Relaxed surfaces of Mg2Rh (I4/mmm)

Miller indices refer to the conventional cell with roughly a = 3.2 Å, c = 10.1 Å. A slab's termination, or an adsorbate's site, needn't be the most stable one. Unless it was free, the lattice is the bulk crystal's, which may come from another functional.

A (001) slab (4 Mg and 2 Rh atoms), relaxed in r2SCAN:
6
Lattice="3.184 0 0 0 3.184 0 0 0 22.2042" pbc="T T F"
Mg 0 0 7.174
Rh 1.592 1.592 8.587
Mg 0 0 10.035
Mg 1.592 1.592 12.169
Rh 0 0 13.617
Mg 1.592 1.592 15.03

A (001) slab with CO added as an adsorbate (1 C, 16 Mg, 1 O and 8 Rh atoms), relaxed in r2SCAN with the first 12 atoms held:
26
Lattice="6.3679 0 0 0 6.3679 0 0 0 22.2042" pbc="T T F"
Mg 0 0 5.924
Mg 3.184 0 5.924
Mg 0 3.184 5.924
Mg 3.184 3.184 5.924
Rh 1.592 1.592 7.337
Rh 4.776 1.592 7.337
Rh 1.592 4.776 7.337
Rh 4.776 4.776 7.337
Mg 0 0 8.785
Mg 3.184 0 8.785
Mg 0 3.184 8.785
Mg 3.184 3.184 8.785
Mg 1.572 1.572 10.913
Mg 4.796 1.572 10.913
Mg 1.572 4.795 10.913
Mg 4.796 4.795 10.913
Rh 3.184 -0.001 12.346
Rh 0 3.183 12.346
Rh 3.184 3.183 12.299
Rh 0 6.367 12.807
Mg 1.701 1.7 13.792
Mg 4.668 1.7 13.792
Mg 1.701 4.667 13.792
Mg 4.668 4.667 13.792
C 0 6.367 14.659
O 6.367 0 15.848

A (001) slab with CO added as an adsorbate (1 C, 16 Mg, 1 O and 8 Rh atoms), relaxed in r2SCAN with the first 12 atoms held:
26
Lattice="6.3679 0 0 0 6.3679 0 0 0 22.2042" pbc="T T F"
Mg 0 0 5.924
Mg 3.184 0 5.924
Mg 0 3.184 5.924
Mg 3.184 3.184 5.924
Rh 1.592 1.592 7.337
Rh 4.776 1.592 7.337
Rh 1.592 4.776 7.337
Rh 4.776 4.776 7.337
Mg 0 0 8.785
Mg 3.184 0 8.785
Mg 0 3.184 8.785
Mg 3.184 3.184 8.785
Mg 1.622 4.768 10.938
Mg 4.746 4.768 10.938
Mg 1.611 1.602 10.958
Mg 4.757 1.602 10.958
Rh 0 3.188 12.331
Rh 3.184 0.022 12.411
Rh 3.184 3.185 12.436
Rh 0 0.022 12.497
Mg 1.63 4.723 13.846
Mg 4.738 4.723 13.846
Mg 1.622 1.697 13.902
Mg 4.746 1.697 13.902
C 0 6.357 14.406
O 0 0.92 15.261

A (001) slab (16 Mg and 8 Rh atoms), relaxed in r2SCAN with the first 12 atoms held:
24
Lattice="6.3679 0 0 0 6.3679 0 0 0 22.2042" pbc="T T F"
Mg 0 0 5.924
Mg 3.184 0 5.924
Mg 0 3.184 5.924
Mg 3.184 3.184 5.924
Rh 1.592 1.592 7.337
Rh 4.776 1.592 7.337
Rh 1.592 4.776 7.337
Rh 4.776 4.776 7.337
Mg 0 0 8.785
Mg 3.184 0 8.785
Mg 0 3.184 8.785
Mg 3.184 3.184 8.785
Mg 1.592 1.591 10.962
Mg 4.776 1.591 10.962
Mg 1.592 4.776 10.962
Mg 4.776 4.776 10.961
Rh 3.184 -0.001 12.425
Rh 0 3.183 12.425
Rh 3.184 3.183 12.427
Rh 0 6.367 12.424
Mg 1.592 1.591 13.839
Mg 4.776 1.591 13.839
Mg 1.592 4.776 13.839
Mg 4.776 4.776 13.839
